Relaxed structures from a DFT study of La on Hf's site next to interstitial H in HfO2 (P21/c)

They can include metastable forms and reference structures, such as a clean host or a free molecule. Learned potentials proposed many of the starting structures, and made any amorphous part.

A periodic cell (HHf47LaO96, charge -1, net moment 1 μB), relaxed in HSE06:
145
Lattice="-4.2489 10.3633 -5.2169 4.2489 10.3633 5.2169 11.0918 -5.1816 -5.2374" pbc="T T T"
Hf 7.745 5.394 -8.945
O 6.157 6.489 -7.96
O 6.624 3.851 -7.77
O 6.668 8.973 -7.736
O 8.498 0.862 -7.086
O 8.487 6.066 -7.065
O 3.356 6.035 -7.037
O 8.576 11.26 -7.045
Hf 5.081 4.961 -6.763
Hf 5.104 10.118 -6.74
Hf 7.267 2.352 -6.387
Hf 2.185 7.539 -6.319
Hf 7.313 7.542 -6.323
O 8.956 3.483 -6.23
O -1.187 8.608 -6.066
O 9.022 -1.715 -6.034
O 3.895 3.462 -6.039
O 3.911 8.596 -6.043
O 9.024 8.648 -6.047
O 10.855 -3.948 -5.351
O 5.607 1.248 -5.38
O 0.622 6.426 -5.354
O 10.817 6.458 -5.353
O 0.624 11.612 -5.352
O 5.725 6.435 -5.35
O 5.726 11.618 -5.309
O 10.865 11.612 -5.35
O 6.22 3.918 -5.126
O 1.113 9.104 -5.14
O 6.209 9.109 -5.124
O 7.896 1.556 -4.59
O 2.917 6.903 -4.422
O 8.005 6.962 -4.41
O -2.175 12.089 -4.423
O 2.924 12.095 -4.435
O 8.054 12.078 -4.426
Hf 4.648 2.795 -4.16
Hf -0.455 7.982 -4.156
Hf 4.639 7.985 -4.152
Hf 9.759 7.991 -4.155
Hf -0.44 13.149 -4.155
Hf 9.772 13.176 -4.162
Hf 9.768 -2.392 -4.144
La 9.755 2.742 -4.118
Hf 4.652 13.162 -4.143
Hf 6.823 0.148 -3.701
Hf 12.04 0.17 -3.709
Hf 1.754 5.388 -3.711
Hf 6.839 5.432 -3.691
Hf 11.98 5.397 -3.721
Hf 1.76 10.572 -3.725
Hf 6.857 10.578 -3.705
Hf 11.995 10.572 -3.727
Hf 6.866 15.751 -3.71
O -1.599 9.537 -3.494
O 8.592 -0.89 -3.417
O 3.466 4.309 -3.436
O 8.575 4.532 -3.396
O 3.483 9.504 -3.445
O 8.584 9.508 -3.439
O 3.484 14.688 -3.444
O 8.573 14.66 -3.429
H 7.424 2.617 -3.048
O 0.192 6.509 -2.759
O 10.417 11.693 -2.757
O 5.291 1.319 -2.736
O 5.27 6.541 -2.723
O 10.428 6.546 -2.73
O 0.2 11.691 -2.739
O 5.287 11.7 -2.724
O 5.294 16.861 -2.74
O 10.54 1.178 -2.594
O 0.684 9.008 -2.559
O 5.76 -1.372 -2.512
O 0.674 3.836 -2.506
O 5.741 3.875 -2.511
O 5.782 9.038 -2.513
O 10.898 9.041 -2.518
O 0.695 14.194 -2.512
O 5.777 14.202 -2.498
O 10.98 3.929 -2.394
O 2.49 0.847 -1.8
O 7.601 0.79 -1.788
O 2.503 6.041 -1.829
O 7.558 6.069 -1.753
O 12.763 6.089 -1.843
O 2.492 11.213 -1.823
O 7.585 11.226 -1.822
O 2.487 16.384 -1.803
Hf -0.884 10.134 -1.559
Hf 4.212 -0.221 -1.534
Hf -0.883 4.941 -1.546
Hf 4.207 4.964 -1.535
Hf 9.321 5.006 -1.523
Hf 4.214 10.149 -1.538
Hf 9.307 10.141 -1.543
Hf -0.865 15.321 -1.52
Hf 4.211 15.318 -1.538
Hf 1.323 2.369 -1.085
Hf 6.462 2.374 -1.13
Hf 11.575 2.361 -1.08
Hf 1.345 7.557 -1.117
Hf 6.406 7.574 -1.084
Hf 11.56 7.561 -1.111
Hf 1.318 12.72 -1.096
Hf 6.429 12.738 -1.095
Hf 1.329 17.914 -1.098
O 8.184 3.446 -0.842
O 3.044 3.452 -0.818
O 13.289 3.466 -0.814
O 3.089 8.604 -0.838
O 8.142 8.638 -0.815
O 3.048 13.795 -0.832
O -0.096 6.304 -0.184
O 4.86 6.427 -0.112
O 9.981 6.452 -0.123
O 4.862 11.612 -0.123
O 0.361 9.19 -0.007
O 0.252 3.858 0.126
O 5.362 3.916 0.091
O 10.457 3.921 0.134
O 5.352 9.116 0.11
O 10.456 9.091 0.092
O 0.251 14.28 0.105
O 5.34 14.282 0.101
O 0.259 19.46 0.1
O 2.069 6.92 0.813
O 7.151 6.927 0.825
O 12.294 6.886 0.776
O 2.067 12.073 0.783
O 7.151 12.104 0.805
O 2.071 17.271 0.792
Hf 3.784 7.983 1.084
Hf 8.879 7.972 1.072
Hf 3.785 13.153 1.067
Hf 6.002 5.385 1.509
Hf 6.005 10.578 1.515
O 2.652 4.297 1.796
O 2.62 9.502 1.792
O 7.734 9.514 1.777
O 2.616 14.657 1.773
O 4.454 6.513 2.489
O 4.442 11.697 2.489
O 4.923 9.025 2.712
Hf 3.357 10.148 3.682

A periodic cell (HHf47LaO96, charge -2), relaxed in HSE06:
145
Lattice="-4.2489 10.3633 -5.2169 4.2489 10.3633 5.2169 11.0918 -5.1816 -5.2374" pbc="T T T"
Hf 7.672 5.349 -8.884
O 6.145 6.526 -7.906
O 6.654 3.86 -7.742
O 6.632 9.012 -7.704
O 8.428 0.865 -7.035
O 3.359 6.038 -7.015
O 8.415 5.987 -6.963
O 8.456 11.232 -7.006
Hf 5.081 10.138 -6.755
Hf 5.07 4.972 -6.74
Hf 7.29 2.39 -6.308
Hf 2.19 7.553 -6.3
Hf 7.281 7.553 -6.279
O 9.029 -1.751 -6.067
O 9.035 3.444 -6.084
O -1.151 8.563 -6.059
O 3.914 3.456 -6.02
O 3.923 8.622 -6.032
O 9.007 8.624 -6.037
O 10.83 1.318 -5.375
O 5.732 1.259 -5.337
O 0.626 6.432 -5.331
O 5.719 6.423 -5.315
O 10.814 6.446 -5.344
O 0.674 11.569 -5.324
O 5.765 11.59 -5.346
O 10.832 11.61 -5.347
O 10.794 -4.009 -5.239
O 11.206 -1.131 -5.072
O 6.222 3.926 -5.14
O 1.127 9.079 -5.103
O 6.217 9.096 -5.099
O 8.042 1.737 -4.433
O 2.939 6.916 -4.401
O 8.018 6.941 -4.385
O 2.973 12.058 -4.433
O 8.036 12.108 -4.413
Hf 9.77 2.816 -4.174
Hf 4.652 13.176 -4.158
Hf 9.756 13.167 -4.167
Hf -0.193 13.363 -4.184
Hf 9.747 -2.38 -4.144
Hf 4.637 2.826 -4.117
Hf -0.467 7.995 -4.146
Hf 4.657 7.992 -4.124
Hf 9.755 7.993 -4.146
O -2.185 12.257 -4.082
Hf 6.87 0.21 -3.711
Hf 11.965 0.253 -3.693
Hf 1.758 5.401 -3.703
Hf 6.87 5.384 -3.702
Hf 11.985 5.394 -3.712
Hf 1.763 10.586 -3.698
Hf 6.869 10.583 -3.702
Hf 11.944 10.581 -3.73
Hf 6.87 15.753 -3.705
H -2.46 13.059 -3.588
O 8.619 4.345 -3.475
O -1.625 9.57 -3.475
O 8.588 -0.869 -3.442
O 3.445 4.297 -3.389
O 3.487 9.49 -3.416
O 8.603 9.53 -3.441
O 3.505 14.664 -3.423
O 8.606 14.69 -3.424
O 5.302 1.328 -2.739
O 10.402 1.347 -2.741
O 0.528 3.994 -2.656
O 5.335 6.538 -2.724
O 10.427 6.523 -2.738
O 0.183 6.563 -2.724
O 0.243 11.719 -2.695
O 5.317 11.708 -2.744
O 10.394 11.723 -2.73
O 5.312 16.871 -2.729
O 5.815 3.854 -2.566
O 5.822 -1.359 -2.515
O 10.91 3.845 -2.529
O 0.665 9.046 -2.508
O 5.8 9.046 -2.503
O 10.884 9.034 -2.514
O 5.815 14.21 -2.517
O 0.748 14.242 -2.433
O 2.503 0.63 -1.799
O 7.63 0.829 -1.842
O 2.475 6 -1.758
O 7.628 6.015 -1.815
O 12.726 6.04 -1.814
O 2.535 11.246 -1.814
O 7.607 11.228 -1.794
O 2.488 16.405 -1.802
Hf 4.202 15.329 -1.561
Hf 4.259 -0.247 -1.539
Hf 9.34 4.949 -1.548
Hf -0.953 5.008 -1.54
Hf -0.892 10.183 -1.54
Hf 4.23 10.156 -1.529
Hf 9.334 10.159 -1.532
Hf -0.908 15.323 -1.544
Hf 4.304 5.015 -1.441
La 1.398 2.485 -1.172
Hf 6.454 2.361 -1.112
Hf 11.54 2.385 -1.097
Hf 1.325 7.563 -1.099
Hf 6.471 7.554 -1.101
Hf 11.548 7.556 -1.11
Hf 1.312 12.723 -1.094
Hf 6.428 12.751 -1.095
Hf 1.333 17.903 -1.099
O 8.29 3.355 -0.895
O 8.198 8.623 -0.852
O 3.414 3.354 -0.833
O 13.275 3.46 -0.827
O 3.038 8.655 -0.81
O 3.041 13.821 -0.817
O 4.878 11.639 -0.156
O 9.99 6.419 -0.135
O 4.893 6.568 -0.131
O 5.793 3.938 -0.007
O 10.508 3.93 0.099
O 0.238 9.134 0.095
O 5.358 9.133 0.097
O 10.484 9.106 0.086
O 0.206 14.291 0.107
O 5.365 14.293 0.067
O 0.259 19.44 0.111
O 2.052 6.916 0.81
O 7.188 6.922 0.783
O 12.266 6.921 0.801
O 2.042 12.082 0.792
O 7.153 12.11 0.841
O 2.046 17.286 0.827
Hf 3.759 13.182 1.042
Hf 3.788 7.986 1.083
Hf 8.905 7.96 1.057
Hf 5.934 5.375 1.482
Hf 6.026 10.542 1.507
O 7.789 9.494 1.729
O 2.503 4.253 1.849
O 2.59 9.48 1.808
O 2.509 14.658 1.788
O 4.372 11.628 2.378
O 4.384 6.528 2.521
O 4.919 9.002 2.704
Hf 3.369 10.153 3.688
